Relaxed structures: Fm-3m Al(110) on P2/c InTaO4(010)

9 cells of Al(110) on 4 of InTaO4(010), with [1-1-2] along [100]; the film is strained by +0.8% and −1.6% in the plane and +0.7% along its normal. The learned potential PET-MAD placed the film on the substrate, for up to three pairs of terminations. DFT then relaxed up to 6 Å on each side of the interface, with the rest of the substrate held and the rest of the film rigid, and the same atoms of each slab alone.

The interface (Al81In32O128Ta32), relaxed in r2SCAN+rVV10:
273
Lattice="4.8373 0 0 0.4788 20.6427 0 0 0 48" pbc="T T F"
O 3.59 0.309 6.566
O 1.304 2.278 6.566
O 3.709 5.47 6.566
O 1.424 7.439 6.566
O 3.829 10.631 6.566
O 1.543 12.599 6.566
O 3.949 15.792 6.566
O 1.663 17.76 6.566
In 4.924 3.875 7.103
In 5.044 9.036 7.103
In 5.164 14.197 7.103
In 5.283 19.357 7.103
Ta 2.445 1.293 7.684
Ta 2.565 6.453 7.684
Ta 2.685 11.614 7.684
Ta 2.804 16.775 7.684
O 3.54 2.853 8.203
O 1.474 4.894 8.203
O 3.66 8.014 8.203
O 1.594 10.054 8.203
O 3.78 13.175 8.203
O 1.714 15.215 8.203
O 3.899 18.335 8.203
O 1.834 20.375 8.203
O 3.467 0.305 9.352
O 1.427 2.276 9.351
O 3.587 5.466 9.352
O 1.546 7.436 9.351
O 3.707 10.627 9.352
O 1.666 12.597 9.351
O 3.826 15.788 9.352
O 1.786 17.758 9.351
Ta 2.508 3.87 9.798
Ta 2.628 9.031 9.798
Ta 2.747 14.192 9.798
Ta 2.867 19.352 9.798
In 0.03 1.29 10.604
In 0.149 6.451 10.604
In 0.269 11.611 10.604
In 0.389 16.772 10.604
O 3.744 3.086 10.979
O 1.271 4.654 10.978
O 3.863 8.247 10.979
O 1.391 9.814 10.978
O 3.983 13.407 10.979
O 1.51 14.975 10.978
O 4.103 18.568 10.979
O 1.63 20.136 10.978
O 3.685 0.511 12.333
O 1.212 2.07 12.333
O 3.805 5.671 12.333
O 1.331 7.23 12.333
O 3.925 10.832 12.333
O 1.451 12.391 12.333
O 4.044 15.993 12.333
O 1.571 17.552 12.333
In 0.09 3.87 12.674
In 0.209 9.031 12.674
In 0.329 14.192 12.674
In 0.449 19.352 12.674
Ta 2.449 1.29 13.533
Ta 2.568 6.451 13.533
Ta 2.688 11.611 13.533
Ta 2.808 16.772 13.533
O 3.526 2.906 13.945
O 1.491 4.835 13.945
O 3.645 8.067 13.945
O 1.611 9.996 13.945
O 3.765 13.227 13.945
O 1.731 15.156 13.945
O 3.885 18.388 13.945
O 1.85 20.317 13.945
O 3.466 0.326 15.126
O 1.431 2.255 15.126
O 3.585 5.486 15.126
O 1.551 7.415 15.126
O 3.705 10.647 15.126
O 1.671 12.576 15.126
O 3.825 15.808 15.126
O 1.79 17.737 15.126
Ta 2.508 3.87 15.538
Ta 2.628 9.031 15.538
Ta 2.748 14.192 15.538
Ta 2.868 19.352 15.538
In 0.03 1.29 16.398
In 0.15 6.451 16.398
In 0.269 11.611 16.398
In 0.389 16.772 16.398
O 3.745 3.091 16.738
O 1.272 4.65 16.738
O 3.865 8.252 16.738
O 1.391 9.811 16.738
O 3.985 13.412 16.738
O 1.511 14.971 16.738
O 4.104 18.573 16.738
O 1.631 20.132 16.738
O 3.685 0.511 18.114
O 1.212 2.07 18.114
O 3.805 5.671 18.114
O 1.331 7.23 18.114
O 3.925 10.832 18.114
O 1.451 12.391 18.114
O 4.044 15.993 18.114
O 1.571 17.552 18.114
In 0.09 3.87 18.455
In 0.209 9.031 18.455
In 0.329 14.192 18.455
In 0.449 19.352 18.455
Ta 2.449 1.29 19.315
Ta 2.568 6.451 19.315
Ta 2.688 11.611 19.315
Ta 2.808 16.772 19.315
O 3.526 2.906 19.727
O 1.491 4.835 19.727
O 3.645 8.067 19.727
O 1.611 9.996 19.727
O 3.765 13.227 19.727
O 1.731 15.156 19.727
O 3.885 18.388 19.727
O 1.85 20.317 19.727
O 3.466 0.326 20.907
O 1.431 2.255 20.907
O 3.585 5.486 20.907
O 1.551 7.415 20.907
O 3.705 10.647 20.907
O 1.671 12.576 20.907
O 3.825 15.808 20.907
O 1.79 17.737 20.907
Ta 2.508 3.87 21.32
Ta 2.628 9.031 21.32
Ta 2.748 14.192 21.32
Ta 2.868 19.352 21.32
In 0.03 1.29 22.179
In 0.15 6.451 22.179
In 0.269 11.611 22.179
In 0.389 16.772 22.179
O 3.745 3.091 22.52
O 1.272 4.65 22.52
O 3.865 8.252 22.52
O 1.391 9.811 22.52
O 3.985 13.412 22.52
O 1.511 14.971 22.52
O 4.104 18.573 22.52
O 1.631 20.132 22.52
O 4.04 15.988 23.848
O 3.671 0.493 23.915
O 1.201 2.041 23.883
O 3.818 5.7 23.885
O 1.349 7.244 23.923
O 3.909 10.8 23.901
O 1.46 12.384 23.858
O 1.588 17.577 23.895
In 0.094 3.872 24.233
In 5.002 8.992 24.227
In 0.332 14.187 24.202
In 0.497 19.39 24.22
Ta 2.431 1.289 25.119
Ta 2.592 6.45 25.126
Ta 2.654 11.566 25.083
Ta 2.846 16.807 25.07
O 3.554 2.875 25.487
O 1.474 4.86 25.494
O 1.542 9.977 25.504
O 3.813 13.15 25.467
O 1.694 15.222 25.466
O 3.954 18.399 25.485
O 3.662 8.098 25.634
O 1.835 20.281 25.628
O 1.572 12.656 26.531
O 3.939 15.727 26.516
O 1.384 2.332 26.583
O 3.649 5.401 26.583
O 3.386 0.415 26.758
O 1.636 7.314 26.775
O 3.532 10.728 26.797
O 1.97 17.647 26.78
Ta 2.757 14.19 26.884
Ta 2.521 3.864 27.022
Ta 2.454 9.059 27.106
Ta 3.047 19.316 27.083
In 5.052 11.794 27.979
In 0.461 16.58 27.96
In 0.162 1.28 28.076
In 4.88 6.428 28.088
O 0.958 9.504 28.149
O 4.556 18.866 28.111
O 3.639 3.126 28.378
O 1.397 4.606 28.381
O 3.782 13.51 28.351
O 1.768 14.884 28.362
O 3.371 8.741 28.831
O 2.154 19.616 28.828
Al 4.886 9.38 29.734
Al 0.606 19.029 29.692
Al 2.788 14.196 29.807
Al 2.23 0.289 30.135
Al 2.903 7.365 30.106
Al 3.726 2.783 30.16
Al 1.388 4.905 30.17
Al 1.297 11.892 30.404
Al 4.343 16.464 30.422
Al 4.691 0.396 31.497
Al 1.459 2.601 31.542
Al 0.445 7.29 31.459
Al 3.669 5.073 31.553
Al 2.03 9.607 31.626
Al 3.679 11.837 31.566
Al 0.388 14.161 31.558
Al 1.961 16.463 31.598
Al 3.58 18.716 31.65
Al 2.372 0.382 32.998
Al 4.015 2.692 33.009
Al 1.121 4.986 33.008
Al 2.764 7.298 32.981
Al 4.397 9.564 32.974
Al 2.812 14.149 32.97
Al 1.218 18.749 32.978
Al 1.19 11.874 33.097
Al 4.436 16.439 33.11
Al 0.026 0.393 34.4
Al 1.675 2.68 34.431
Al 3.466 5 34.431
Al 0.278 7.281 34.389
Al 1.943 9.565 34.439
Al 3.599 11.865 34.43
Al 0.392 14.153 34.427
Al 2.026 16.444 34.44
Al 3.676 18.748 34.448
Al 2.49 0.395 35.851
Al 4.156 2.689 35.851
Al 0.984 4.982 35.851
Al 2.65 7.276 35.851
Al 4.315 9.569 35.851
Al 1.143 11.863 35.851
Al 2.809 14.157 35.851
Al 4.475 16.45 35.851
Al 1.303 18.744 35.851
Al 0.072 0.395 37.292
Al 1.737 2.688 37.292
Al 3.403 4.982 37.292
Al 0.231 7.276 37.292
Al 1.897 9.569 37.292
Al 3.562 11.863 37.292
Al 0.391 14.157 37.292
Al 2.057 16.45 37.292
Al 3.722 18.744 37.292
Al 2.491 0.393 38.675
Al 4.157 2.687 38.675
Al 0.985 4.981 38.675
Al 2.651 7.274 38.675
Al 4.316 9.568 38.675
Al 1.145 11.861 38.675
Al 2.81 14.155 38.675
Al 4.476 16.449 38.675
Al 1.304 18.742 38.675
Al 0.069 0.388 40.146
Al 1.734 2.682 40.146
Al 3.4 4.975 40.146
Al 0.228 7.269 40.146
Al 1.894 9.563 40.146
Al 3.56 11.856 40.146
Al 0.388 14.15 40.146
Al 2.054 16.444 40.146
Al 3.719 18.737 40.146
Al 2.486 0.389 41.481
Al 4.152 2.682 41.481
Al 0.98 4.976 41.481
Al 2.646 7.27 41.481
Al 4.312 9.563 41.481
Al 1.14 11.857 41.481
Al 2.806 14.151 41.481
Al 4.471 16.444 41.481
Al 1.3 18.738 41.481

The strained slab of Fm-3m Al(110) alone (Al81), relaxed in r2SCAN+rVV10:
81
Lattice="4.8373 0 0 0.4788 20.6427 0 0 0 25.6" pbc="T T F"
Al 2.503 0.38 7.109
Al 4.169 2.673 7.109
Al 0.997 4.967 7.109
Al 2.663 7.261 7.109
Al 4.329 9.554 7.109
Al 1.157 11.848 7.109
Al 2.822 14.142 7.109
Al 4.488 16.435 7.109
Al 1.317 18.729 7.109
Al 0.085 0.38 8.468
Al 1.751 2.674 8.468
Al 3.416 4.967 8.468
Al 0.244 7.261 8.468
Al 1.91 9.555 8.468
Al 3.576 11.848 8.468
Al 0.404 14.142 8.468
Al 2.07 16.435 8.468
Al 3.735 18.729 8.468
Al 2.503 0.38 9.929
Al 4.169 2.673 9.929
Al 0.997 4.967 9.929
Al 2.663 7.261 9.93
Al 4.329 9.554 9.929
Al 1.157 11.848 9.929
Al 2.823 14.142 9.929
Al 4.488 16.435 9.929
Al 1.316 18.729 9.929
Al 0.085 0.381 11.343
Al 1.751 2.674 11.343
Al 3.416 4.968 11.343
Al 0.244 7.261 11.343
Al 1.91 9.555 11.343
Al 3.576 11.849 11.343
Al 0.404 14.142 11.343
Al 2.07 16.436 11.343
Al 3.735 18.73 11.343
Al 2.504 0.381 12.792
Al 4.169 2.675 12.792
Al 0.998 4.968 12.792
Al 2.663 7.262 12.792
Al 4.329 9.556 12.792
Al 1.157 11.849 12.792
Al 2.823 14.143 12.792
Al 4.489 16.436 12.792
Al 1.317 18.73 12.792
Al 0.085 0.381 14.234
Al 1.751 2.675 14.234
Al 3.417 4.968 14.234
Al 0.245 7.262 14.234
Al 1.911 9.556 14.234
Al 3.576 11.849 14.234
Al 0.405 14.143 14.234
Al 2.07 16.436 14.234
Al 3.736 18.73 14.234
Al 2.505 0.379 15.617
Al 4.171 2.673 15.617
Al 0.999 4.967 15.617
Al 2.664 7.26 15.617
Al 4.33 9.554 15.617
Al 1.159 11.847 15.617
Al 2.824 14.141 15.617
Al 4.49 16.435 15.617
Al 1.318 18.728 15.617
Al 0.083 0.374 17.087
Al 1.748 2.668 17.087
Al 3.414 4.962 17.087
Al 0.242 7.255 17.087
Al 1.908 9.549 17.087
Al 3.573 11.842 17.087
Al 0.402 14.136 17.087
Al 2.067 16.43 17.087
Al 3.733 18.723 17.087
Al 2.5 0.375 18.423
Al 4.166 2.668 18.423
Al 0.994 4.962 18.423
Al 2.66 7.256 18.423
Al 4.325 9.549 18.423
Al 1.154 11.843 18.423
Al 2.819 14.137 18.423
Al 4.485 16.43 18.423
Al 1.313 18.724 18.423
